Relaxed crystal structures

MnGeSi2N5 (Cm), relaxed in r2SCAN:
{"group": "Cm", "cell": {"a": 5.108, "b": 2.896, "c": 12.294, "beta": 95.29}, "sites": [["Mn", "2a", 0, 0, 0], ["Ge", "2a", 0.1879, 0, 0.7831], ["Si", "2a", 0.3986, 0, 0.223], ["Si", "2a", 0.809, 0, 0.5558], ["N", "2a", 0.3645, 0, 0.081], ["N", "2a", 0.4688, 0, 0.5167], ["N", "2a", 0.5253, 0, 0.8733], ["N", "2a", 0.7398, 0, 0.2636], ["N", "2a", 0.8371, 0, 0.6983]]}

MnGeSi2N5 (P21/m), relaxed in r2SCAN:
{"group": "P2_1/m", "cell": {"a": 7.603, "b": 2.944, "c": 9.66, "beta": 111.29}, "sites": [["Mn", "2e", 0.5981, 0.25, 0.4164], ["Si", "2e", 0.3399, 0.75, 0.1078], ["Si", "2e", 0.1419, 0.25, 0.274], ["Ge", "2e", 0.7663, 0.75, 0.1984], ["N", "2e", 0.3193, 0.25, 0.0076], ["N", "2e", 0.1677, 0.75, 0.1856], ["N", "2e", 0.9111, 0.25, 0.2712], ["N", "2e", 0.5586, 0.75, 0.2559], ["N", "2e", 0.3183, 0.25, 0.4448]]}

MnGeSi2N5 (Cm), relaxed in r2SCAN:
{"group": "Cm", "cell": {"a": 10.315, "b": 2.989, "c": 7.107, "beta": 106.97}, "sites": [["Mn", "2a", 0, 0, 0], ["Ge", "2a", 0.6921, 0, 0.7778], ["Si", "2a", 0.7612, 0, 0.2183], ["Si", "2a", 0.3776, 0, 0.5863], ["N", "2a", 0.5153, 0, 0.8012], ["N", "2a", 0.1695, 0, 0.1928], ["N", "2a", 0.8221, 0, 0.0194], ["N", "2a", 0.2271, 0, 0.6505], ["N", "2a", 0.8752, 0, 0.4544]]}

GaGeSi2N5 (P21/m), relaxed in r2SCAN:
{"group": "P2_1/m", "cell": {"a": 7.549, "b": 2.971, "c": 9.685, "beta": 111.53}, "sites": [["Ga", "2e", 0.5833, 0.25, 0.4146], ["Si", "2e", 0.3372, 0.75, 0.1053], ["Si", "2e", 0.1434, 0.25, 0.2738], ["Ge", "2e", 0.7673, 0.75, 0.1994], ["N", "2e", 0.3168, 0.25, 0.0063], ["N", "2e", 0.1652, 0.75, 0.1841], ["N", "2e", 0.912, 0.25, 0.274], ["N", "2e", 0.5576, 0.75, 0.255], ["N", "2e", 0.3264, 0.25, 0.442]]}

GaGeSi2N5 (Cm), relaxed in r2SCAN:
{"group": "Cm", "cell": {"a": 10.149, "b": 2.989, "c": 7.174, "beta": 107.9}, "sites": [["Ga", "2a", 0, 0, 0], ["Ge", "2a", 0.6969, 0, 0.7975], ["Si", "2a", 0.7586, 0, 0.2289], ["Si", "2a", 0.3743, 0, 0.595], ["N", "2a", 0.5156, 0, 0.8171], ["N", "2a", 0.1651, 0, 0.2069], ["N", "2a", 0.8287, 0, 0.0395], ["N", "2a", 0.2266, 0, 0.668], ["N", "2a", 0.8747, 0, 0.4686]]}

MnGeSi2N5 (P21/m), relaxed in r2SCAN:
{"group": "P2_1/m", "cell": {"a": 7.278, "b": 2.94, "c": 9.801, "beta": 109.08}, "sites": [["Mn", "2e", 0.5921, 0.25, 0.4063], ["Si", "2e", 0.2998, 0.75, 0.1286], ["Si", "2e", 0.1105, 0.25, 0.311], ["Ge", "2e", 0.7293, 0.75, 0.1601], ["N", "2e", 0.2974, 0.75, 0.9529], ["N", "2e", 0.1934, 0.25, 0.1606], ["N", "2e", 0.9754, 0.75, 0.2977], ["N", "2e", 0.5419, 0.75, 0.2499], ["N", "2e", 0.3148, 0.25, 0.4589]]}

MnGeSi2N5 (P-1), relaxed in r2SCAN:
{"group": "P-1", "cell": {"a": 7.579, "b": 5.892, "c": 9.659, "alpha": 90.05, "beta": 111.44, "gamma": 89.98}, "sites": [["Mn", "2i", 0.599, 0.1256, 0.4175], ["Mn", "2i", 0.6014, 0.6239, 0.4175], ["Ge", "2i", 0.3444, 0.3766, 0.1036], ["Si", "2i", 0.3346, 0.8737, 0.1036], ["Si", "2i", 0.1387, 0.1251, 0.2731], ["Si", "2i", 0.1376, 0.6248, 0.2728], ["Si", "2i", 0.772, 0.3732, 0.2025], ["Ge", "2i", 0.7644, 0.877, 0.2029], ["N", "2i", 0.316, 0.114, 0.0004], ["N", "2i", 0.3139, 0.6365, 0.9925], ["N", "2i", 0.1609, 0.3753, 0.185], ["N", "2i", 0.1625, 0.8742, 0.1832], ["N", "2i", 0.9072, 0.1333, 0.2718], ["N", "2i", 0.9041, 0.6171, 0.2665], ["N", "2i", 0.5783, 0.3758, 0.2595], ["N", "2i", 0.5526, 0.8731, 0.2557], ["N", "2i", 0.3175, 0.1246, 0.4436], ["N", "2i", 0.3172, 0.6255, 0.4431]]}

GaGeSi2N5 (Cm), relaxed in r2SCAN:
{"group": "Cm", "cell": {"a": 5.141, "b": 2.926, "c": 12.197, "beta": 96.79}, "sites": [["Ga", "2a", 0, 0, 0], ["Ge", "2a", 0.2073, 0, 0.7797], ["Si", "2a", 0.3824, 0, 0.2166], ["Si", "2a", 0.8116, 0, 0.5504], ["N", "2a", 0.3467, 0, 0.0734], ["N", "2a", 0.4688, 0, 0.5118], ["N", "2a", 0.5525, 0, 0.8711], ["N", "2a", 0.7261, 0, 0.2572], ["N", "2a", 0.8497, 0, 0.6946]]}

MnGeSi2N5 (P21/m), relaxed in r2SCAN+rVV10:
{"group": "P2_1/m", "cell": {"a": 7.582, "b": 2.941, "c": 9.616, "beta": 111.3}, "sites": [["Mn", "2e", 0.5967, 0.25, 0.4167], ["Si", "2e", 0.3379, 0.75, 0.1069], ["Si", "2e", 0.1399, 0.25, 0.2736], ["Ge", "2e", 0.7653, 0.75, 0.2], ["N", "2e", 0.3186, 0.25, 0.0065], ["N", "2e", 0.1641, 0.75, 0.1839], ["N", "2e", 0.9101, 0.25, 0.2739], ["N", "2e", 0.5563, 0.75, 0.2563], ["N", "2e", 0.3184, 0.25, 0.4441]]}

MnGeSi2N5 (Cm), relaxed in r2SCAN+rVV10:
{"group": "Cm", "cell": {"a": 5.101, "b": 2.893, "c": 12.064, "beta": 95.42}, "sites": [["Mn", "2a", 0, 0, 0], ["Ge", "2a", 0.1876, 0, 0.7795], ["Si", "2a", 0.3996, 0, 0.227], ["Si", "2a", 0.8076, 0, 0.548], ["N", "2a", 0.3647, 0, 0.0825], ["N", "2a", 0.4673, 0, 0.5083], ["N", "2a", 0.5255, 0, 0.8715], ["N", "2a", 0.7409, 0, 0.2684], ["N", "2a", 0.8365, 0, 0.6932]]}

MnGeSi2N5 (C2/m), relaxed in r2SCAN:
{"group": "C2/m", "cell": {"a": 10.028, "b": 2.954, "c": 14.245, "beta": 107.86}, "sites": [["Mn", "4i", 0.1621, 0, 0.0465], ["Si", "4i", 0.8146, 0, 0.2559], ["Si", "4i", 0.4963, 0, 0.1619], ["Ge", "4i", 0.315, 0, 0.4489], ["N", "4i", 0.3127, 0, 0.3207], ["N", "4i", 0.9637, 0, 0.2183], ["N", "4i", 0.6654, 0, 0.1511], ["N", "4i", 0.3756, 0, 0.0465], ["N", "4i", 0.1307, 0, 0.4751]]}

MnGeSi2N5 (P-1), relaxed in r2SCAN:
{"group": "P-1", "cell": {"a": 8.128, "b": 8.839, "c": 9.641, "alpha": 90.02, "beta": 109.72, "gamma": 111.25}, "sites": [["Mn", "2i", 0.5962, 0.2833, 0.4152], ["Mn", "2i", 0.6038, 0.6178, 0.4163], ["Mn", "2i", 0.5983, 0.9484, 0.4142], ["Ge", "2i", 0.3379, 0.3624, 0.1005], ["Si", "2i", 0.3422, 0.6976, 0.1034], ["Si", "2i", 0.3368, 0.029, 0.1024], ["Ge", "2i", 0.134, 0.7946, 0.2698], ["Si", "2i", 0.1349, 0.1284, 0.2735], ["Si", "2i", 0.1374, 0.4623, 0.2734], ["Ge", "2i", 0.7653, 0.1722, 0.2003], ["Si", "2i", 0.7638, 0.5038, 0.2009], ["Si", "2i", 0.7613, 0.8378, 0.2], ["N", "2i", 0.3145, 0.18, 0.9928], ["N", "2i", 0.3177, 0.5304, 0.9927], ["N", "2i", 0.3165, 0.8557, 0.0051], ["N", "2i", 0.1539, 0.301, 0.1838], ["N", "2i", 0.1667, 0.6305, 0.178], ["N", "2i", 0.1622, 0.9792, 0.1772], ["N", "2i", 0.9015, 0.0429, 0.2706], ["N", "2i", 0.9042, 0.3926, 0.2702], ["N", "2i", 0.8855, 0.7121, 0.2606], ["N", "2i", 0.5701, 0.439, 0.2577], ["N", "2i", 0.5626, 0.7706, 0.2512], ["N", "2i", 0.5536, 0.1025, 0.2537], ["N", "2i", 0.3129, 0.1875, 0.4447], ["N", "2i", 0.317, 0.5222, 0.4437], ["N", "2i", 0.3234, 0.8578, 0.4496]]}

MnGeSi2N5 (P21/c), relaxed in r2SCAN:
{"group": "P2_1/c", "cell": {"a": 13.332, "b": 5.36, "c": 5.686, "beta": 91.08}, "sites": [["Mn", "4e", 0.0482, 0.1741, 0.3386], ["Ge", "4e", 0.1696, 0.6665, 0.4687], ["Si", "4e", 0.2632, 0.1738, 0.6249], ["Si", "4e", 0.4565, 0.1444, 0.3613], ["N", "4e", 0.046, 0.6968, 0.9049], ["N", "4e", 0.1525, 0.1554, 0.0812], ["N", "4e", 0.2344, 0.6336, 0.1861], ["N", "4e", 0.3291, 0.2042, 0.3668], ["N", "4e", 0.4951, 0.6683, 0.8521]]}

GaGeSi2N5 (P21/c), relaxed in r2SCAN:
{"group": "P2_1/c", "cell": {"a": 13.359, "b": 5.342, "c": 5.762, "beta": 93.69}, "sites": [["Ga", "4e", 0.0495, 0.169, 0.3506], ["Ge", "4e", 0.1684, 0.6677, 0.4333], ["Si", "4e", 0.2638, 0.1751, 0.5999], ["Si", "4e", 0.4566, 0.1445, 0.3567], ["N", "4e", 0.0438, 0.6891, 0.8775], ["N", "4e", 0.1533, 0.154, 0.0453], ["N", "4e", 0.2324, 0.6328, 0.1575], ["N", "4e", 0.3291, 0.2031, 0.3486], ["N", "4e", 0.496, 0.6694, 0.8534]]}

MnGeSi2N5 (P21/c), relaxed in r2SCAN:
{"group": "P2_1/c", "cell": {"a": 13.61, "b": 5.24, "c": 5.671, "beta": 89.57}, "sites": [["Mn", "4e", 0.0454, 0.1727, 0.3289], ["Si", "4e", 0.1621, 0.6694, 0.4597], ["Si", "4e", 0.2527, 0.1726, 0.6139], ["Ge", "4e", 0.4483, 0.1197, 0.3359], ["N", "4e", 0.0476, 0.7017, 0.9104], ["N", "4e", 0.1478, 0.1425, 0.0643], ["N", "4e", 0.2179, 0.641, 0.1777], ["N", "4e", 0.3173, 0.2005, 0.351], ["N", "4e", 0.487, 0.7148, 0.8936]]}
